Relaxed structures from a DFT study of amorphous Mo60Si15N25; melt-quenched

They can include metastable forms, forms that only their symmetry keeps from distorting, and reference structures, such as a clean host or a free molecule. Many lattices were held, and may come from another functional. Learned potentials proposed many of the starting structures, and made any amorphous part.

A cell of the glass (84 Mo, 35 N and 21 Si atoms), relaxed in PBEsol with its volume free:
140
Lattice="12.1818 0 0 0 12.1818 0 0 0 12.1818" pbc="T T T"
Mo 3.225 0.264 0.185
Si 9.568 4.538 0.175
Si 10.703 0.371 0.342
Mo 0.645 1.828 0.522
Si 7.747 10.124 0.64
N 2.108 10.664 0.607
N 2.845 2.16 0.706
N 3.644 6.046 0.842
Mo 3.834 9.566 0.833
Mo 5.941 11.681 0.86
Mo 1.216 8.85 1.042
Si 6.833 1.743 1.104
Mo 8.338 7.627 1.212
Mo 2.587 4.21 1.304
Si 10.849 8.457 1.323
Mo 9.52 2.401 1.38
Mo 6.47 4.212 1.506
Si 10.744 6.159 1.544
Mo 5.555 6.857 1.598
N 4.543 3.784 1.736
Si 0.795 5.844 1.795
Mo 8.609 0.071 2.05
N 7.324 6.014 2.088
Mo 4.564 1.831 2.321
Mo 1.635 11.81 2.314
N 0.995 1.669 2.483
Mo 11.998 3.5 2.453
N 4.332 8.361 2.453
Mo 6.052 9.405 2.504
Si 4.15 11.434 2.52
Mo 2.937 6.808 2.563
Mo 11.407 10.424 2.552
Mo 9.022 4.961 2.662
Mo 11.38 0.761 2.878
Mo 8.836 9.578 2.925
N 1.081 9.853 3.144
Mo 0.364 7.725 3.341
N 9.832 11.451 3.436
Mo 7.672 2.439 3.454
Mo 4.167 4.304 3.68
Mo 3.001 9.479 3.665
Mo 6.212 12.111 3.724
Mo 7.392 7.133 3.797
Mo 9.939 7.536 3.837
Si 10.051 2.889 3.937
N 7.202 10.319 3.886
Si 11.13 5.283 4.02
N 3.606 2.323 4.224
Mo 1.413 5.003 4.169
Mo 1.374 1.984 4.387
Si 6.584 4.541 4.402
N 3.216 5.97 4.429
Mo 4.754 7.357 4.408
Mo 3.312 0.257 4.622
Mo 0.711 11.141 4.827
N 7.424 1.133 4.924
Si 10.616 10.006 4.926
Mo 8.47 11.478 5.016
Mo 5.502 2.156 5.111
N 0.354 8.144 5.277
N 4.397 9.179 5.315
Si 11.387 0.968 5.38
Mo 9.024 4.955 5.426
N 8.758 7.037 5.432
N 1.54 3.597 5.625
Mo 2.14 7.384 5.616
Mo 6.323 9.814 5.638
Mo 11.66 3.484 5.82
N 5.255 6.358 6.031
Mo 9.084 1.784 6.088
Mo 11.643 6.482 6.172
Mo 3.181 2.63 6.404
Si 5.19 11.933 6.382
Mo 8.995 8.891 6.506
Mo 3.199 10.327 6.484
Mo 7.116 6.677 6.553
N 1.197 10.676 6.733
N 5.093 3.1 6.923
Mo 7.135 3.628 6.914
Mo 1.2 0.494 6.956
Mo 12.004 9.063 6.96
Mo 1.722 4.985 7.12
Mo 4.5 7.969 7.061
Mo 10.585 11.447 7.051
Mo 4.538 5.035 7.346
N 2.993 6.522 7.342
N 7.52 1.502 7.355
N 11.877 4.88 7.459
Mo 8.051 11.579 7.719
Mo 10.012 4.075 7.844
N 10.615 7.756 7.756
Mo 5.643 1.51 8.029
N 7.7 7.968 7.996
N 2.471 1.546 8.079
Si 11.078 1.741 8.057
N 6.548 5.237 8.07
Si 6.643 9.466 8.113
Mo 2.04 8.341 8.313
N 2.812 10.161 8.61
Mo 0.576 10.792 8.821
Mo 12.008 6.578 8.901
Mo 9.133 6.815 8.876
Mo 3.048 3.242 9.01
Mo 3.251 12.061 8.986
Mo 8.358 2.061 9.061
Mo 10.095 9.409 9.056
Mo 0.385 3.939 9.231
Si 8.031 4.615 9.229
Mo 6.248 6.974 9.25
Mo 3.394 6.28 9.394
Mo 4.487 9.177 9.425
N 8.285 0.068 9.644
Mo 0.994 1.342 9.614
Mo 5.597 4.111 9.569
Mo 10.36 12.123 9.749
N 4.629 2.336 9.811
N 1.512 7.275 9.99
Si 10.384 5.009 10.151
N 11.4 10.414 10.337
Mo 7.314 10.591 10.313
N 4.708 7.477 10.517
Mo 5.89 1.026 10.63
N 2.172 12.158 10.628
Si 8.372 8.38 10.79
Mo 0.272 8.673 10.815
Mo 10.536 2.518 10.87
N 0.359 2.824 10.968
Si 2.502 4.462 10.973
Si 4.875 10.938 10.958
Mo 7.578 3.315 11.419
Mo 7.645 5.959 11.364
Mo 10.534 7.17 11.374
Mo 5.068 5.664 11.495
Mo 8.353 0.646 11.583
Mo 0.61 11.384 11.66
Mo 0.061 4.731 11.84
Mo 5.962 8.509 11.817
Mo 4.496 2.916 11.875
Mo 2.027 6.7 11.925
Mo 10.003 10.171 11.911

A cell of the glass (84 Mo, 35 N and 21 Si atoms), relaxed in PBEsol with its volume free:
140
Lattice="12.1791 0 0 0 12.1791 0 0 0 12.1791" pbc="T T T"
N 0.519 9.299 0.017
N 10.468 3.761 0.084
Mo 10.72 8.684 0.202
Si 3.393 5.707 0.351
N 9.183 9.947 0.363
Mo 8.44 1.014 0.636
Si 5.928 5.021 0.633
Mo 7.862 6.798 0.632
Si 6.839 11.098 0.712
Mo 3.728 3.288 0.772
Mo 0.217 4.203 0.833
Mo 0.744 11.201 0.77
Mo 8.427 3.857 0.9
Si 5.843 8.793 0.939
Mo 4.084 10.796 1.035
N 1.729 2.665 1.098
N 0.433 6.254 1.064
N 11.701 0.653 1.339
N 7.128 2.354 1.457
N 9.313 5.623 1.469
Mo 10.2 11.351 1.494
Mo 2.761 0.879 1.713
Mo 10.74 2.42 1.829
Mo 3.388 7.822 1.819
Mo 0.696 8.317 1.889
Mo 5.745 0.943 1.954
Mo 8.195 9.125 1.992
N 9.259 0.664 2.539
Mo 6.172 6.886 2.613
Si 10.495 8.443 2.681
Mo 6.261 3.735 2.803
Mo 3.958 5.109 2.826
Mo 1.218 5.914 2.922
Mo 2.367 10.484 2.919
Si 4.186 2.448 3.134
Mo 1.583 3.113 3.073
Mo 5.505 9.895 3.102
Mo 0.299 0.448 3.155
Mo 9.072 6.504 3.22
Si 11.212 4.436 3.333
Mo 8.148 11.428 3.473
N 2.192 0.366 3.628
Mo 8.732 2.272 3.649
N 6.081 11.848 3.59
Mo 11.777 10.224 3.763
Mo 4.111 0.089 4.101
N 2.372 4.732 4.118
Si 4.39 7.739 4.066
Si 7.968 4.643 4.344
N 7.361 6.55 4.349
Mo 11.567 6.903 4.406
Mo 1.747 8.308 4.419
N 9.873 11.032 4.579
Mo 11.281 2.203 4.756
Mo 7.19 8.472 4.782
Mo 9.584 9.056 5.039
Si 3.682 9.888 5.013
Si 7.048 0.998 5.072
Mo 5.64 5.701 5.102
Mo 3.703 3.551 5.218
Si 1.386 10.944 5.443
Mo 1.868 1.359 5.538
Mo 2.952 6.179 5.457
Mo 0.793 4.184 5.569
Mo 5.94 11.045 5.582
Mo 10.075 4.57 5.767
Mo 11.213 12.077 5.795
Mo 6.713 3.257 5.911
Si 11.999 9.082 6.049
N 11.738 5.774 6.117
Si 9.119 1.731 6.196
Mo 8.576 11.289 6.271
Mo 4.815 1.369 6.386
N 6.435 9.243 6.478
N 11.511 3.192 6.577
N 2.136 3.033 6.693
Mo 8.049 6.024 6.653
Mo 4.733 8.177 6.673
N 4.894 3.487 6.904
N 4.425 6.15 6.874
Mo 3.543 11.525 6.917
Mo 10.63 7.197 7.021
Mo 2.214 8.87 7.008
Mo 1.102 6.564 7.235
Mo 8.132 8.673 7.456
N 11.358 0.021 7.831
Mo 7.109 0.734 7.811
Mo 3.212 4.527 7.787
Mo 5.845 5.102 7.933
Mo 10.575 10.225 7.943
Mo 0.947 11.398 7.875
Si 10.728 3.024 8.141
Mo 6.04 10.518 8.123
Mo 8.178 3.174 8.177
N 9.071 7.1 8.214
Mo 2.361 1.839 8.44
N 7.794 5.132 8.481
Si 0.078 8.46 8.546
Mo 9.732 0.711 8.708
Mo 5.438 2.656 8.704
N 4.993 8.766 8.705
Mo 9.787 5.227 8.849
N 1.902 5.754 8.869
Mo 3.712 6.982 8.889
N 1.375 9.629 8.88
Si 8.362 10.625 8.88
N 2.683 11.933 8.879
Mo 4.65 0.281 9.228
Mo 3.354 9.853 9.249
Si 6.502 8.083 9.339
N 0.987 2.794 9.48
N 5.781 6.435 9.635
N 7.183 2.059 9.684
Mo 0.002 6.221 9.711
Mo 10.01 8.132 9.697
Mo 7.233 0.008 10.443
Mo 11.626 3.634 10.43
Mo 2.15 4.459 10.484
Mo 4.742 4.729 10.46
Mo 7.424 5.219 10.483
N 3.313 8.073 10.466
Mo 0.134 10.391 10.461
Si 3.813 2.34 10.613
Mo 9.149 2.871 10.728
N 9.194 0.81 10.787
N 8.442 6.991 10.835
Mo 5.375 10.134 10.914
Mo 9.786 10.925 10.883
N 0.765 0.091 11.058
N 11.253 7.28 11.116
Mo 2.747 11.814 11.052
Mo 7.774 8.965 11.306
Mo 1.477 2.03 11.425
Mo 5.127 7.2 11.506
Mo 11.124 0.823 11.597
Mo 6.347 2.614 11.618
Mo 10.042 5.772 11.718
Si 5.012 0.472 11.786
Si 1.357 6.66 11.792
Mo 2.563 9.047 11.96

A cell of the glass (84 Mo, 35 N and 21 Si atoms), relaxed in PBEsol with its volume free:
140
Lattice="12.1753 0 0 0 12.1753 0 0 0 12.1753" pbc="T T T"
Mo 1.353 2.05 0.148
Si 11.163 3.55 0.113
Mo 6.351 1.46 0.156
N 7.596 3.201 0.447
N 10.098 8.643 0.584
Mo 7.993 5.248 0.667
Si 1.544 9.464 0.677
N 5.902 5.605 1.014
N 4.652 0.542 1.146
Mo 4.104 9.021 1.086
Mo 5.824 11.064 1.12
Mo 9.329 2.285 1.335
Mo 2.282 7.054 1.325
Mo 3.868 2.395 1.408
Mo 11.768 7.877 1.472
Mo 2.659 11.752 1.52
Si 12.148 0.278 1.599
N 9.449 0.227 1.654
N 0.383 6.073 1.845
Mo 9.904 10.374 1.837
Si 1.812 3.81 1.903
Mo 8.981 7.522 1.901
Mo 4.266 4.923 2.013
Mo 10.731 5.17 2.09
N 5.898 9.259 2.132
Mo 6.224 7.23 2.207
Si 11.649 2.659 2.28
Mo 7.262 3.163 2.507
Mo 7.696 0.243 2.68
N 11.454 9.419 2.705
N 2.764 5.947 2.982
Si 2.228 9.179 2.954
Mo 7.693 9.66 2.985
Mo 1.571 1.506 3.183
Si 8.362 5.373 3.158
N 6.333 1.635 3.298
Mo 4.664 0.534 3.373
Mo 10.39 0.68 3.411
Mo 0.2 10.916 3.588
Mo 4.638 9.897 3.654
Mo 0.932 6.578 3.775
Si 5.814 5.424 3.935
Mo 9.671 3.284 3.995
Mo 3.754 7.34 4.021
Mo 10.301 8.642 4.139
Mo 5.058 3.013 4.219
Si 2.588 11.554 4.162
Mo 0.133 3.774 4.421
Mo 2.636 4.515 4.374
Mo 7.591 7.316 4.548
Mo 10.195 6.048 4.844
N 5.496 8.26 4.759
N 8.446 9.13 4.824
Si 6.414 11.248 4.823
Mo 7.705 1.368 5.01
Mo 9.112 11.027 5.027
N 1.139 2.016 5.129
N 11.12 11.818 5.057
Mo 7.554 4.227 5.313
Mo 2.004 9.425 5.401
Mo 3.095 1.807 5.485
N 10.936 2.636 5.564
N 3.901 3.663 5.738
Si 12.104 7.757 5.672
N 6.318 2.585 5.899
Mo 0.848 0.029 5.98
Mo 5.448 6.612 6.113
Mo 4.144 11.614 6.148
Mo 11.516 10.121 6.336
Mo 10.021 1.088 6.443
Mo 2.647 6.775 6.418
Mo 4.506 9.098 6.379
Mo 10.169 4.139 6.616
Mo 0.394 5.393 6.556
N 7.204 7.441 6.612
Mo 8.875 8.58 6.796
Mo 0.347 2.578 6.977
Mo 5.498 4.062 7.107
N 3.983 1.214 7.236
Mo 7.086 11.12 7.212
Mo 2.796 4.173 7.332
N 2.688 8.706 7.286
N 4.172 5.731 7.429
Mo 7.872 5.724 7.391
Si 10.451 6.712 7.421
Mo 5.983 1.219 7.503
Si 8.326 2.848 7.715
Si 9.489 10.877 7.708
N 1.29 0.676 7.845
Mo 2.041 10.733 7.846
Mo 0.808 8.073 7.981
N 0.972 4.099 8.221
Mo 6.368 8.294 8.258
Mo 11.658 12.056 8.474
Mo 4.78 10.73 8.635
Si 10.593 2.573 8.743
N 6.437 4.742 8.737
Mo 3.767 2.458 8.982
Mo 3.648 8.074 8.99
Mo 10.592 8.967 9.003
N 6.733 10.114 8.991
Mo 8.909 0.771 9.089
Mo 1.627 5.804 9.1
Mo 9.649 4.999 9.23
Si 8.578 7.744 9.423
N 5.3 1.056 9.527
Mo 4.409 5.355 9.455
N 3.122 11.469 9.519
Mo 6.536 2.764 9.569
Si 0.517 10.044 9.607
Si 11.548 6.416 9.673
Mo 1.741 0.889 9.816
N 5.405 7.231 9.775
Mo 6.729 11.844 10.04
Mo 0.244 3.57 10.127
Mo 7.154 5.844 10.199
N 2.11 2.766 10.415
N 4.67 3.571 10.397
Si 10.313 11.106 10.384
Mo 2.903 9.72 10.607
N 7.725 1.402 10.704
Mo 5.889 9.267 10.834
Mo 9.022 2.95 10.946
Mo 11.134 1.259 11.001
Mo 4.228 0.212 11.149
N 8.948 5.044 11.08
Si 2.631 6.848 11.059
Mo 0.528 8.054 11.081
Mo 2.898 4.354 11.504
Mo 9.925 6.873 11.532
Mo 8.821 9.476 11.499
N 4.477 10.392 11.739
Mo 0.548 11.39 11.67
N 2.253 0.28 11.789
N 7.189 10.674 11.778
Mo 4.952 6.805 11.851
Mo 8.691 0.021 11.96
Mo 5.693 3.956 12.026
Mo 0.516 5.459 12.072
Si 7.336 7.631 12.141
